Relaxed structures from a DFT study of an adatom of Cl on free-standing monolayer 1T-HfSe2

They can include metastable forms and reference structures, such as a clean host or a free molecule. Learned potentials proposed many of the starting structures, and made any amorphous part.

A slab (ClHf36Se72, charge +1, net moment 2 μB), relaxed in HSE06:
109
Lattice="22.623 0 0 -11.3115 19.5921 0 0 0 19" pbc="T T F"
Se 9.408 1.084 6.908
Se 13.219 1.085 6.91
Se 7.501 4.331 6.939
Se 11.314 4.348 6.895
Se 15.126 4.331 6.942
Se -1.87 7.589 6.934
Se 1.873 7.589 6.933
Se 5.643 7.605 6.908
Se 9.422 7.624 6.895
Se 13.205 7.624 6.896
Se 16.983 7.605 6.91
Se -3.769 10.885 6.879
Se 0.002 10.876 6.871
Se 3.773 10.885 6.878
Se 7.549 10.906 6.909
Se 11.314 10.934 6.941
Se 15.078 10.905 6.91
Se -5.673 14.178 6.933
Se -1.892 14.156 6.871
Se 1.896 14.156 6.871
Se 5.678 14.179 6.934
Se -3.802 17.419 6.933
Se 0.002 17.417 6.878
Se 3.807 17.42 6.934
Se 5.582 1.066 7.048
Se 3.714 4.301 7.049
Se 9.446 14.228 7.05
Se 13.181 14.227 7.049
Se 17.045 1.067 7.05
Se 0.002 4.294 7.103
Se 18.911 4.301 7.05
Se -7.592 17.446 7.102
Se 7.596 17.447 7.104
Se 1.675 0.967 7.537
Se 20.953 0.967 7.538
Se 11.314 17.662 7.539
Hf 11.313 0.002 8.442
Hf 11.314 6.532 8.445
Hf -5.655 9.796 8.443
Hf -1.885 9.797 8.442
Hf 1.889 9.797 8.442
Hf 5.659 9.796 8.441
Hf -3.769 13.061 8.442
Hf 0.003 13.063 8.415
Hf 3.774 13.062 8.442
Hf -1.883 16.33 8.441
Hf 1.887 16.33 8.442
Hf 15.088 -0.001 8.505
Hf 9.427 3.266 8.459
Hf 13.2 3.266 8.461
Hf -3.764 6.529 8.506
Hf 0.002 6.533 8.546
Hf 3.767 6.529 8.503
Hf 7.541 6.531 8.459
Hf 15.086 6.531 8.462
Hf 9.428 9.799 8.46
Hf 13.199 9.799 8.461
Hf -7.538 13.067 8.505
Hf 7.543 13.067 8.505
Hf -5.653 16.327 8.545
Hf 5.658 16.328 8.547
Hf -3.774 19.59 8.503
Hf 5.655 3.264 8.579
Hf 16.972 3.264 8.581
Hf 11.313 13.066 8.58
Hf -1.881 3.272 8.744
Hf 1.885 3.272 8.744
Hf -9.418 16.326 8.744
Hf 9.423 16.327 8.745
Hf -7.536 19.588 8.744
Hf 7.541 19.589 8.745
Hf 0.004 0.002 9.724
Se 11.312 2.172 10.013
Se 9.436 5.448 10.012
Se 13.19 5.448 10.014
Se -3.77 8.748 10.022
Se 3.774 8.747 10.021
Se 7.537 8.711 10.013
Se 11.313 8.699 10.013
Se 15.089 8.712 10.014
Se 0.002 8.769 10.034
Se -5.62 11.953 10.022
Se -1.871 11.981 9.992
Se 1.875 11.981 9.992
Se 5.625 11.953 10.021
Se -3.716 15.209 10.033
Se 0.002 15.225 9.992
Se 3.72 15.209 10.034
Se -1.849 18.487 10.021
Se 1.852 18.487 10.021
Se 7.593 2.176 10.069
Se 15.033 2.176 10.071
Se 5.681 5.488 10.069
Se 16.946 5.488 10.072
Se 9.401 11.931 10.07
Se 13.226 11.932 10.071
Se 3.862 2.229 10.25
Se -1.913 5.583 10.157
Se 1.916 5.583 10.157
Se -7.432 15.144 10.157
Se 7.437 15.144 10.157
Se -5.518 18.46 10.156
Se 5.523 18.461 10.157
Se 18.765 2.23 10.252
Se 11.314 15.136 10.252
Se 0.002 2.614 10.456
Se -9.045 18.285 10.455
Se 9.054 18.288 10.457
Cl 0.01 0.003 12.129

A slab (ClHf36Se72, net moment 1 μB), relaxed in HSE06:
109
Lattice="22.623 0 0 -11.3115 19.5921 0 0 0 19" pbc="T T F"
Se 1.905 1.1 6.74
Se 16.946 1.1 6.74
Se 20.737 1.092 6.748
Se 9.425 14.126 6.74
Se 7.537 17.412 6.749
Se 11.314 17.412 6.749
Se 5.658 1.089 6.76
Se 9.426 1.089 6.76
Se 13.193 1.089 6.76
Se 0.002 4.356 6.755
Se 3.772 4.355 6.76
Se 7.541 4.354 6.763
Se 11.31 4.354 6.763
Se 15.079 4.355 6.76
Se 18.849 4.356 6.755
Se -1.886 7.62 6.757
Se 1.886 7.619 6.759
Se 5.656 7.618 6.761
Se 9.425 7.618 6.763
Se 13.195 7.618 6.76
Se 16.965 7.619 6.759
Se -3.771 10.884 6.759
Se -0.001 10.884 6.759
Se 3.77 10.883 6.759
Se 7.54 10.881 6.76
Se 11.311 10.881 6.76
Se 15.081 10.883 6.759
Se -5.656 14.149 6.757
Se -1.886 14.149 6.759
Se 1.883 14.149 6.757
Se 5.654 14.145 6.755
Se 13.197 14.145 6.755
Se -7.538 17.416 6.755
Se -3.77 17.416 6.759
Se -0.002 17.416 6.759
Se 3.766 17.416 6.755
Hf 0.034 0.02 8.276
Hf 7.542 -0.001 8.317
Hf 11.309 -0.001 8.317
Hf 18.817 0.02 8.275
Hf -1.886 3.264 8.309
Hf 1.887 3.273 8.32
Hf 5.656 3.265 8.32
Hf 9.426 3.265 8.321
Hf 13.195 3.265 8.32
Hf 16.965 3.273 8.32
Hf -3.77 6.531 8.314
Hf -0.003 6.531 8.314
Hf 3.771 6.532 8.318
Hf 7.541 6.53 8.321
Hf 11.31 6.53 8.321
Hf 15.08 6.532 8.318
Hf -5.656 9.796 8.316
Hf -1.886 9.796 8.317
Hf 1.884 9.796 8.317
Hf 5.654 9.794 8.318
Hf 9.426 9.795 8.32
Hf 13.197 9.794 8.317
Hf -7.54 13.062 8.314
Hf -3.771 13.061 8.317
Hf -0.001 13.061 8.317
Hf 3.768 13.062 8.314
Hf 7.534 13.055 8.32
Hf 11.317 13.055 8.319
Hf -9.428 16.327 8.31
Hf -5.657 16.325 8.314
Hf -1.886 16.325 8.316
Hf 1.885 16.324 8.314
Hf 5.655 16.327 8.31
Hf 9.425 16.286 8.277
Hf -7.534 19.589 8.32
Hf 3.762 19.589 8.32
Se 9.425 18.504 9.804
Se -0.001 2.168 9.862
Se 3.769 2.176 9.874
Se 7.54 2.175 9.877
Se 11.311 2.175 9.877
Se 15.082 2.176 9.874
Se 18.852 2.168 9.861
Se -1.886 5.439 9.871
Se 1.883 5.443 9.875
Se 5.654 5.442 9.877
Se 9.425 5.442 9.878
Se 13.197 5.442 9.877
Se 16.968 5.443 9.875
Se -3.771 8.707 9.873
Se -0.001 8.707 9.873
Se 3.769 8.708 9.876
Se 7.539 8.708 9.877
Se 11.312 8.708 9.877
Se 15.082 8.708 9.875
Se -5.657 11.973 9.873
Se -1.886 11.973 9.874
Se 1.885 11.973 9.873
Se 5.653 11.973 9.875
Se 9.426 11.973 9.874
Se 13.197 11.973 9.875
Se -7.544 15.239 9.871
Se -3.772 15.238 9.873
Se 0 15.238 9.873
Se 3.772 15.239 9.871
Se 7.548 15.242 9.862
Se 11.303 15.242 9.862
Se -9.435 18.508 9.862
Se -5.656 18.502 9.875
Se -1.886 18.502 9.875
Se 1.884 18.502 9.875
Se 5.663 18.508 9.862
Cl 9.426 18.497 12.26

A slab (ClHf36Se72, charge +1), relaxed in rev-vdW-DF2:
109
Lattice="22.4991 0 0 -11.2495 19.4848 0 0 0 19" pbc="T T F"
Se 1.993 1.153 6.948
Se 16.755 1.153 6.948
Se 9.374 13.936 6.939
Se 5.656 1.104 7.045
Se 13.093 1.104 7.046
Se 20.624 1.056 7.014
Se 0.019 4.338 7.008
Se 3.783 4.348 7.046
Se 14.966 4.348 7.047
Se 18.729 4.338 7.009
Se -1.875 7.582 7.01
Se 1.89 7.577 7.032
Se 16.859 7.576 7.033
Se -3.751 10.825 7.017
Se 0 10.825 7.017
Se 3.758 10.813 7.029
Se 7.501 10.788 7.04
Se 11.248 10.787 7.04
Se 14.991 10.812 7.029
Se -5.62 14.072 7.006
Se -1.875 14.075 7.016
Se 1.871 14.072 7.006
Se 5.627 14.054 7.002
Se 13.122 14.053 7.001
Se -7.483 17.336 7.004
Se -3.743 17.336 7.031
Se -0.007 17.336 7.032
Se 3.733 17.336 7.005
Se 7.523 17.338 7.008
Se 11.226 17.338 7.008
Se 9.375 1.102 7.058
Se 7.511 4.337 7.077
Se 11.238 4.337 7.078
Se 5.639 7.569 7.056
Se 9.375 7.564 7.075
Se 13.11 7.568 7.057
Hf 0.186 0.109 8.443
Hf 18.562 0.109 8.441
Hf 9.375 16.023 8.431
Hf -9.367 16.234 8.545
Hf 5.617 16.234 8.546
Hf 3.819 0 8.609
Hf 7.519 0 8.627
Hf 11.23 0 8.628
Hf 14.93 0 8.611
Hf -1.875 3.258 8.552
Hf 1.909 3.309 8.611
Hf 16.84 3.309 8.612
Hf -3.742 6.507 8.584
Hf -0.008 6.508 8.584
Hf 3.759 6.514 8.627
Hf 14.99 6.514 8.628
Hf -5.617 9.748 8.595
Hf -1.875 9.749 8.594
Hf 1.867 9.748 8.595
Hf 5.614 9.727 8.624
Hf 9.375 9.723 8.646
Hf 13.135 9.727 8.624
Hf 7.464 12.931 8.603
Hf 11.285 12.931 8.602
Hf -7.486 12.992 8.577
Hf -3.746 12.989 8.592
Hf -0.004 12.989 8.592
Hf 3.736 12.992 8.578
Hf -5.619 16.226 8.58
Hf -1.875 16.23 8.595
Hf 1.869 16.226 8.581
Hf 5.643 3.259 8.651
Hf 9.375 3.254 8.663
Hf 13.107 3.259 8.652
Hf 7.504 6.494 8.661
Hf 11.245 6.493 8.662
Se 9.374 18.4 9.859
Se 0.002 2.143 10.121
Se 18.746 2.142 10.121
Se -7.513 15.163 10.146
Se 3.764 15.163 10.148
Se 7.523 15.166 10.112
Se 11.227 15.165 10.112
Se -9.393 18.415 10.118
Se 5.644 18.415 10.118
Se 3.745 2.163 10.185
Se 7.499 2.154 10.222
Se 11.249 2.154 10.223
Se 15.004 2.163 10.186
Se -1.875 5.4 10.153
Se 1.861 5.422 10.189
Se 5.615 5.42 10.221
Se 9.374 5.415 10.239
Se 13.134 5.42 10.222
Se 16.888 5.422 10.19
Se -3.745 8.66 10.169
Se -0.005 8.659 10.168
Se 3.736 8.67 10.198
Se 7.49 8.669 10.219
Se 11.259 8.669 10.219
Se 15.013 8.671 10.198
Se -5.626 11.915 10.166
Se -1.875 11.909 10.169
Se 1.875 11.915 10.166
Se 5.612 11.918 10.183
Se 9.375 11.915 10.178
Se 13.137 11.918 10.183
Se -3.755 15.153 10.166
Se 0.005 15.153 10.167
Se -5.625 18.386 10.187
Se -1.875 18.387 10.199
Se 1.875 18.386 10.188
Cl 9.372 18.381 12.061

A slab (ClHf36Se72, net moment 1 μB), relaxed in rev-vdW-DF2:
109
Lattice="22.4991 0 0 -11.2495 19.4848 0 0 0 19" pbc="T T F"
Se 9.358 1.073 6.888
Se 13.145 1.073 6.889
Se 7.459 4.306 6.91
Se 11.251 4.322 6.866
Se 15.043 4.306 6.911
Se -1.857 7.553 6.922
Se 1.86 7.553 6.922
Se 5.609 7.567 6.888
Se 9.37 7.581 6.865
Se 13.133 7.581 6.865
Se 16.894 7.566 6.889
Se -3.743 10.827 6.873
Se 0.002 10.818 6.873
Se 3.747 10.828 6.873
Se 7.502 10.846 6.888
Se 15.001 10.845 6.888
Se 11.251 10.874 6.91
Se -5.636 14.098 6.921
Se -1.879 14.076 6.872
Se 1.883 14.076 6.872
Se 5.64 14.099 6.922
Se -3.777 17.318 6.921
Se 0.002 17.315 6.873
Se 3.781 17.318 6.922
Se 5.561 1.06 7.013
Se 16.942 1.06 7.014
Se 3.699 4.284 7.013
Se 18.803 4.284 7.014
Se 9.39 14.141 7.014
Se 13.113 14.14 7.013
Se 0.002 4.282 7.063
Se -7.54 17.344 7.062
Se 7.544 17.344 7.064
Se 1.669 0.963 7.478
Se 20.835 0.962 7.48
Se 11.251 17.56 7.479
Hf 11.251 0 8.443
Hf 9.375 3.245 8.446
Hf 13.128 3.245 8.446
Hf 7.499 6.495 8.446
Hf 11.252 6.495 8.43
Hf 15.005 6.495 8.446
Hf -5.622 9.743 8.443
Hf 5.626 9.742 8.443
Hf 9.375 9.745 8.446
Hf 13.128 9.745 8.446
Hf 0.002 12.99 8.437
Hf -3.74 6.492 8.501
Hf 0.002 6.493 8.549
Hf 3.744 6.492 8.499
Hf -1.874 9.742 8.459
Hf 1.878 9.742 8.458
Hf -7.496 12.997 8.499
Hf -3.749 12.989 8.458
Hf 3.753 12.989 8.458
Hf 7.5 12.997 8.5
Hf -5.626 16.239 8.547
Hf -1.873 16.239 8.458
Hf 1.877 16.239 8.458
Hf 5.629 16.239 8.549
Hf -3.754 19.48 8.499
Hf 3.757 19.48 8.5
Hf 5.623 3.245 8.566
Hf 16.88 3.245 8.567
Hf 11.252 12.994 8.566
Hf 3.754 0 8.705
Hf 18.749 0 8.706
Hf -1.874 3.249 8.706
Hf 1.878 3.25 8.705
Hf -9.371 16.235 8.704
Hf 9.375 16.235 8.706
Hf 0.003 0 9.695
Se 11.251 2.165 10.021
Se 9.385 5.418 10.014
Se 13.117 5.418 10.014
Se 11.251 8.65 10.014
Se -3.755 8.694 10.041
Se 3.759 8.694 10.041
Se 7.502 8.66 10.02
Se 15.001 8.66 10.021
Se -5.597 11.885 10.04
Se -1.863 11.913 10.025
Se 1.867 11.913 10.025
Se 5.601 11.884 10.041
Se 0.002 15.143 10.025
Se -1.84 18.391 10.041
Se 1.844 18.391 10.041
Se 7.55 2.167 10.074
Se 14.952 2.167 10.075
Se 5.653 5.453 10.074
Se 16.85 5.454 10.075
Se 0.002 8.714 10.06
Se 9.354 11.864 10.074
Se 13.149 11.864 10.074
Se -3.702 15.128 10.059
Se 3.705 15.128 10.059
Se 3.833 2.212 10.242
Se 18.669 2.212 10.243
Se -1.905 5.539 10.164
Se 1.909 5.539 10.163
Se -7.403 15.064 10.162
Se 7.408 15.064 10.163
Se 11.252 15.06 10.242
Se -5.497 18.366 10.162
Se 5.501 18.367 10.163
Se 0.002 2.594 10.435
Se -9 18.187 10.433
Se 9.006 18.188 10.434
Cl 0.003 0.002 12.135

A slab (ClHf36Se72, charge -1), relaxed in rev-vdW-DF2:
109
Lattice="22.4991 0 0 -11.2495 19.4848 0 0 0 19" pbc="T T F"
Se 9.356 1.073 6.878
Se 13.145 1.073 6.878
Se 7.459 4.306 6.9
Se 11.251 4.324 6.855
Se 15.043 4.306 6.9
Se -1.858 7.551 6.911
Se 1.86 7.551 6.911
Se 5.608 7.566 6.877
Se 9.37 7.581 6.855
Se 13.132 7.581 6.855
Se 16.894 7.566 6.878
Se -3.745 10.828 6.858
Se 0.001 10.817 6.855
Se 3.747 10.828 6.857
Se 7.502 10.848 6.878
Se 14.999 10.847 6.878
Se 11.251 10.875 6.9
Se -5.639 14.1 6.911
Se -1.881 14.077 6.856
Se 1.883 14.078 6.855
Se 5.642 14.1 6.911
Se -3.78 17.32 6.911
Se 0.001 17.316 6.858
Se 3.783 17.32 6.911
Se 5.561 1.061 7.004
Se 16.941 1.062 7.004
Se 3.699 4.285 7.004
Se 18.802 4.286 7.004
Se 9.389 14.141 7.004
Se 13.112 14.14 7.004
Se 0.002 4.282 7.053
Se -7.54 17.344 7.053
Se 7.543 17.344 7.054
Se 1.669 0.964 7.469
Se 20.833 0.964 7.469
Se 11.25 17.56 7.47
Hf 11.25 -0.002 8.429
Hf 9.374 3.244 8.435
Hf 13.127 3.244 8.434
Hf 7.497 6.496 8.435
Hf 11.251 6.495 8.421
Hf 15.005 6.496 8.435
Hf -5.621 9.744 8.429
Hf -1.874 9.742 8.442
Hf 1.876 9.743 8.441
Hf 5.623 9.744 8.428
Hf 9.373 9.746 8.435
Hf 13.129 9.746 8.434
Hf -3.749 12.991 8.442
Hf 0.001 12.99 8.418
Hf 3.752 12.991 8.442
Hf -1.874 16.239 8.442
Hf 1.877 16.238 8.442
Hf -3.739 6.493 8.492
Hf 0.001 6.491 8.54
Hf 3.741 6.493 8.491
Hf -7.495 12.999 8.492
Hf 7.496 12.999 8.492
Hf -5.628 16.24 8.54
Hf 5.63 16.242 8.54
Hf -3.756 19.478 8.492
Hf 3.757 19.478 8.491
Hf 5.622 3.246 8.557
Hf 16.88 3.244 8.556
Hf 11.251 12.994 8.557
Hf 3.752 0.002 8.692
Hf 18.751 0.002 8.692
Hf -1.875 3.249 8.691
Hf 1.878 3.248 8.69
Hf -9.374 16.235 8.689
Hf 9.377 16.234 8.691
Hf 0.002 0.001 9.691
Se 11.251 2.165 10.007
Se 9.384 5.418 10.002
Se 13.117 5.418 10.001
Se -3.755 8.697 10.026
Se 0.001 8.715 10.043
Se 3.757 8.696 10.026
Se 7.5 8.661 10.006
Se 11.251 8.651 10.001
Se 15.001 8.661 10.007
Se -5.596 11.885 10.026
Se -1.863 11.914 10.006
Se 1.866 11.914 10.006
Se 5.598 11.885 10.026
Se -3.701 15.128 10.043
Se 0.001 15.144 10.006
Se 3.703 15.128 10.043
Se -1.84 18.39 10.026
Se 1.843 18.391 10.026
Se 7.549 2.168 10.063
Se 14.952 2.168 10.063
Se 5.652 5.454 10.063
Se 16.848 5.454 10.063
Se 9.354 11.864 10.063
Se 13.148 11.864 10.063
Se 3.833 2.212 10.232
Se 18.669 2.213 10.232
Se -1.905 5.537 10.152
Se 1.908 5.538 10.152
Se -7.407 15.066 10.153
Se 7.41 15.067 10.153
Se 11.251 15.061 10.232
Se -5.501 18.368 10.152
Se 5.503 18.368 10.152
Se 0.002 2.589 10.422
Se -9.007 18.19 10.422
Se 9.011 18.192 10.422
Cl 0.003 -0.001 12.145
